Relaxed surfaces of CoGe (P213)

Miller indices refer to the conventional cell with roughly a = 4.6 Å. A slab's termination, or an adsorbate's site, needn't be the most stable one. Unless it was free, the lattice is the bulk crystal's, which may come from another functional.

A (110) slab (32 Co and 32 Ge atoms), relaxed in r2SCAN with the first 28 atoms held:
64
Lattice="6.5023 0 0 0.0591 9.1745 0 0 0 26.5011" pbc="T T F"
Co 4.141 0.625 10.822
Ge 2.242 3.857 10.822
Co 4.171 5.212 10.822
Ge 2.271 8.445 10.822
Co 1.626 1.681 11.55
Co 1.655 6.268 11.55
Co 0.033 3.949 11.693
Co 0.063 8.536 11.693
Ge 5.93 1.554 12.436
Ge 5.959 6.141 12.436
Co 4.009 2.917 12.458
Co 4.039 7.504 12.458
Ge 3.251 0.738 13.018
Ge 3.281 5.326 13.018
Ge 1.644 3.027 13.483
Ge 1.674 7.614 13.483
Co 0.89 0.625 14.058
Ge 5.493 3.857 14.058
Co 0.92 5.212 14.058
Ge 5.522 8.445 14.058
Co 4.877 1.681 14.786
Co 4.907 6.268 14.786
Co 3.284 3.949 14.93
Co 3.314 8.536 14.93
Ge 2.679 1.554 15.672
Co 0.758 2.917 15.694
Ge 2.708 6.141 15.672
Co 0.788 7.504 15.694
Ge 1.431 2.951 6.961
Ge 1.46 7.539 6.961
Ge 5.373 3.963 7.483
Ge 5.402 8.551 7.483
Co 0.863 0.603 7.654
Co 0.893 5.191 7.654
Co 5.001 1.724 8.352
Co 5.03 6.312 8.352
Co 3.231 3.86 8.476
Co 3.26 8.448 8.476
Ge 2.735 1.516 8.877
Ge 2.764 6.103 8.877
Co 0.775 2.899 9.276
Co 0.804 7.486 9.276
Ge 0.029 0.722 9.798
Ge 0.058 5.31 9.798
Ge 4.887 3.042 10.214
Ge 4.917 7.63 10.214
Ge 0.015 0.753 16.289
Ge 0.044 5.34 16.289
Ge 4.9 3.008 16.707
Ge 4.93 7.596 16.707
Co 4.138 0.602 17.209
Co 4.167 5.19 17.209
Ge 2.195 3.813 17.629
Ge 2.224 8.4 17.629
Co 1.698 1.573 18.027
Co 1.727 6.16 18.027
Co 6.433 4.015 18.152
Co 6.463 8.602 18.152
Co 4.057 2.895 18.84
Co 4.087 7.483 18.84
Ge 6.072 1.675 19.041
Ge 6.101 6.262 19.041
Ge 3.536 0.657 19.535
Ge 3.566 5.244 19.535

A (210) slab (40 Co and 40 Ge atoms), relaxed in r2SCAN with the first 20 atoms held:
80
Lattice="9.1747 0 0 4.5245 10.2761 0 0 0 22.8619" pbc="T T F"
Ge 1.571 0.014 9.709
Ge 6.158 0.014 9.709
Ge 3.872 0.954 11.106
Ge 8.459 0.954 11.106
Co 3.949 3.325 11.237
Co 8.537 3.325 11.237
Co 2.901 5.957 11.169
Co 7.488 5.957 11.169
Ge 7.583 8.525 11.397
Ge 12.17 8.525 11.397
Ge 5.305 6.84 11.467
Ge 9.892 6.84 11.467
Co 1.692 1.754 11.607
Co 6.279 1.754 11.607
Co 5.176 9.407 11.71
Co 9.764 9.407 11.71
Ge 6.137 4.119 11.756
Ge 10.725 4.119 11.756
Ge 3.851 5.059 13.153
Ge 8.438 5.059 13.153
Ge 3.907 3.037 6.915
Ge 8.494 3.037 6.915
Ge 2.983 0.375 7.157
Ge 7.57 0.375 7.157
Co 7.424 8.132 7.188
Co 12.012 8.132 7.188
Ge 5.155 8.9 7.17
Ge 9.742 8.9 7.17
Co 3.955 5.398 7.317
Co 8.542 5.398 7.317
Ge 6.185 6.11 7.261
Ge 10.772 6.11 7.261
Co 1.713 3.785 7.596
Co 6.3 3.785 7.596
Co 0.629 1.183 7.651
Co 5.216 1.183 7.651
Ge 3.909 7.147 8.991
Ge 8.496 7.147 8.991
Co 2.9 1.85 9.112
Co 7.487 1.85 9.112
Co 8.481 9.548 9.203
Co 13.069 9.548 9.203
Ge 3.022 4.46 9.338
Ge 7.609 4.46 9.338
Ge 5.281 2.755 9.395
Ge 9.869 2.755 9.395
Co 6.262 7.929 9.586
Co 10.849 7.929 9.586
Co 5.249 5.314 9.668
Co 9.837 5.314 9.668
Co 7.527 10.032 13.208
Co 12.114 10.032 13.208
Co 3.958 7.424 13.257
Co 8.546 7.424 13.257
Ge 0.768 0.627 13.524
Ge 5.356 0.627 13.524
Ge 2.999 2.3 13.463
Ge 7.586 2.3 13.463
Co 5.2 3.241 13.734
Co 9.788 3.241 13.734
Co 6.24 5.816 13.67
Co 10.828 5.816 13.67
Ge 6.206 8.208 13.871
Ge 10.793 8.208 13.871
Co 2.91 3.892 15.182
Co 7.498 3.892 15.182
Co 4.042 1.306 15.278
Co 8.629 1.306 15.278
Co 6.238 9.961 15.549
Co 10.826 9.961 15.549
Ge 8.476 9.247 15.577
Ge 13.064 9.247 15.577
Ge 5.261 4.658 15.718
Ge 9.848 4.658 15.718
Ge 2.876 6.454 15.713
Ge 7.464 6.454 15.713
Co 5.124 7.218 15.662
Co 9.711 7.218 15.662
Ge 1.645 2.05 15.977
Ge 6.232 2.05 15.977
